Relaxed crystal structures

Nb3InC2 (P63/mmc), relaxed in r2SCAN:
{"group": "P6_3/mmc", "cell": {"a": 3.15, "c": 19.854}, "sites": [["Nb", "2a", 0, 0, 0], ["Nb", "4f", "1/3", "2/3", 0.1272], ["In", "2b", 0, 0, 0.25], ["C", "4f", "1/3", "2/3", 0.5667]]}

YNb2C3 (C2/m), relaxed in r2SCAN:
{"group": "C2/m", "cell": {"a": 5.666, "b": 9.813, "c": 5.723, "beta": 109.28}, "sites": [["Y", "4g", 0, 0.1664, 0], ["Nb", "2b", 0, 0.5, 0], ["Nb", "2c", 0, 0, 0.5], ["Nb", "4h", 0, 0.6655, 0.5], ["C", "4i", 0.2715, 0, 0.2706], ["C", "8j", 0.2485, 0.3408, 0.2684]]}

CaNb2C3 (C2/m), relaxed in r2SCAN:
{"group": "C2/m", "cell": {"a": 5.645, "b": 9.769, "c": 5.717, "beta": 109.17}, "sites": [["Ca", "4g", 0, 0.1664, 0], ["Nb", "2b", 0, 0.5, 0], ["Nb", "2c", 0, 0, 0.5], ["Nb", "4h", 0, 0.6648, 0.5], ["C", "4i", 0.2785, 0, 0.2721], ["C", "8j", 0.2468, 0.3443, 0.2733]]}

CeNb2C3 (C2/m), relaxed in r2SCAN:
{"group": "C2/m", "cell": {"a": 5.701, "b": 9.874, "c": 5.85, "beta": 108.93}, "sites": [["Ce", "4g", 0, 0.1661, 0], ["Nb", "2b", 0, 0.5, 0], ["Nb", "2c", 0, 0, 0.5], ["Nb", "4h", 0, 0.6633, 0.5], ["C", "4i", 0.2727, 0, 0.2778], ["C", "8j", 0.2487, 0.3408, 0.2706]]}

YNb4C5 (C2/m), relaxed in r2SCAN:
{"group": "C2/m", "cell": {"a": 10.753, "b": 3.222, "c": 7.964, "beta": 119.62}, "sites": [["Y", "2a", 0, 0, 0], ["Nb", "4i", 0.4006, 0, 0.5979], ["Nb", "4i", 0.1978, 0, 0.7918], ["C", "4i", 0.2061, 0, 0.314], ["C", "4i", 0.3903, 0, 0.1097], ["C", "2c", 0, 0, 0.5]]}

Nb3Sn2C2 (R-3m), relaxed in PBEsol:
{"group": "R-3m", "cell": {"a": 3.211, "c": 35.948}, "sites": [["Nb", "3a", 0, 0, 0], ["Nb", "6c", 0, 0, 0.4013], ["C", "6c", 0, 0, 0.2973], ["Sn", "6c", 0, 0, 0.1316]]}

Nb9Sn4C6 (R-3m), relaxed in r2SCAN:
{"group": "R-3m", "cell": {"a": 3.204, "c": 94.568}, "sites": [["Nb", "3a", 0, 0, 0], ["Nb", "6c", 0, 0, 0.3072], ["Nb", "6c", 0, 0, 0.2572], ["Nb", "6c", 0, 0, 0.1023], ["Nb", "6c", 0, 0, 0.462], ["Sn", "6c", 0, 0, 0.0511], ["Sn", "6c", 0, 0, 0.1531], ["C", "6c", 0, 0, 0.3472], ["C", "6c", 0, 0, 0.4218], ["C", "6c", 0, 0, 0.2172]]}

Nb9Sn4C6 (R-3m), relaxed in PBEsol:
{"group": "R-3m", "cell": {"a": 3.178, "c": 94.043}, "sites": [["Nb", "3a", 0, 0, 0], ["Nb", "6c", 0, 0, 0.3072], ["Nb", "6c", 0, 0, 0.2572], ["Nb", "6c", 0, 0, 0.1022], ["Nb", "6c", 0, 0, 0.4619], ["Sn", "6c", 0, 0, 0.0511], ["Sn", "6c", 0, 0, 0.153], ["C", "6c", 0, 0, 0.3472], ["C", "6c", 0, 0, 0.4218], ["C", "6c", 0, 0, 0.2173]]}

Hf5Nb13Sn8C12 (P2/m), relaxed in r2SCAN:
{"group": "P2/m", "cell": {"a": 5.584, "b": 3.224, "c": 31.824, "beta": 93.36}, "sites": [["Nb", "1a", 0, 0, 0], ["Hf", "1e", 0.5, 0.5, 0], ["C", "2m", 0.3455, 0, 0.0425], ["C", "2n", 0.8493, 0.5, 0.0421], ["Nb", "2m", 0.6947, 0, 0.0785], ["Nb", "2n", 0.1908, 0.5, 0.079], ["Sn", "2m", 0.0505, 0, 0.1525], ["Sn", "2n", 0.5509, 0.5, 0.1524], ["Nb", "2m", 0.7427, 0, 0.2257], ["Nb", "2n", 0.2416, 0.5, 0.2257], ["C", "2m", 0.421, 0, 0.2628], ["C", "2n", 0.9208, 0.5, 0.2629], ["Hf", "2m", 0.1021, 0, 0.3065], ["Hf", "2n", 0.6021, 0.5, 0.3065], ["C", "2m", 0.7831, 0, 0.3496], ["C", "2n", 0.2831, 0.5, 0.3496], ["Nb", "2m", 0.4621, 0, 0.3873], ["Nb", "2n", 0.9621, 0.5, 0.3873], ["Sn", "2m", 0.153, 0, 0.4594], ["Sn", "2n", 0.6529, 0.5, 0.4594]]}

Hf5Nb13Sn8C12 (P2/m), no spin, relaxed in r2SCAN:
{"group": "P2/m", "cell": {"a": 5.615, "b": 3.243, "c": 31.803, "beta": 93.41}, "sites": [["Nb", "1a", 0, 0, 0], ["Hf", "1e", 0.5, 0.5, 0], ["C", "2m", 0.3458, 0, 0.0426], ["C", "2n", 0.8493, 0.5, 0.0421], ["Nb", "2m", 0.6951, 0, 0.078], ["Nb", "2n", 0.1912, 0.5, 0.0784], ["Sn", "2m", 0.0503, 0, 0.1519], ["Sn", "2n", 0.5508, 0.5, 0.1518], ["Nb", "2m", 0.7421, 0, 0.2262], ["Nb", "2n", 0.2414, 0.5, 0.2262], ["C", "2m", 0.4202, 0, 0.2606], ["C", "2n", 0.92, 0.5, 0.2607], ["Nb", "2m", 0.1007, 0, 0.3018], ["Nb", "2n", 0.6007, 0.5, 0.3017], ["C", "2m", 0.7813, 0, 0.3432], ["C", "2n", 0.2814, 0.5, 0.3433], ["Hf", "2m", 0.4608, 0, 0.3813], ["Hf", "2n", 0.9608, 0.5, 0.3813], ["Sn", "2m", 0.1533, 0, 0.4579], ["Sn", "2n", 0.6533, 0.5, 0.4579]]}

YNb2C3 (P-3m1), relaxed in r2SCAN:
{"group": "P-3m1", "cell": {"a": 3.259, "c": 8.174}, "sites": [["Y", "1a", 0, 0, 0], ["Nb", "2d", "1/3", "2/3", 0.6567], ["C", "2d", "1/3", "2/3", 0.1947], ["C", "1b", 0, 0, 0.5]]}

CeNb2C3 (P-3m1), relaxed in PBEsol:
{"group": "P-3m1", "cell": {"a": 3.227, "c": 8.307}, "sites": [["Ce", "1a", 0, 0, 0], ["Nb", "2d", "1/3", "2/3", 0.6511], ["C", "2d", "1/3", "2/3", 0.2009], ["C", "1b", 0, 0, 0.5]]}

YNb2C3 (P-3m1), relaxed in r2SCAN:
{"group": "P-3m1", "cell": {"a": 3.257, "c": 16.375}, "sites": [["Nb", "1a", 0, 0, 0], ["C", "2d", "1/3", "2/3", 0.0754], ["Y", "2d", "1/3", "2/3", 0.8289], ["C", "2c", 0, 0, 0.2701], ["Nb", "2d", "1/3", "2/3", 0.3431], ["C", "2d", "1/3", "2/3", 0.5774], ["Nb", "1b", 0, 0, 0.5]]}

YNb2C3 (P63/mmc), relaxed in r2SCAN:
{"group": "P6_3/mmc", "cell": {"a": 3.252, "c": 16.757}, "sites": [["Y", "2a", 0, 0, 0], ["C", "4f", "1/3", "2/3", 0.0974], ["Nb", "4f", "1/3", "2/3", 0.6647], ["C", "2b", 0, 0, 0.25]]}
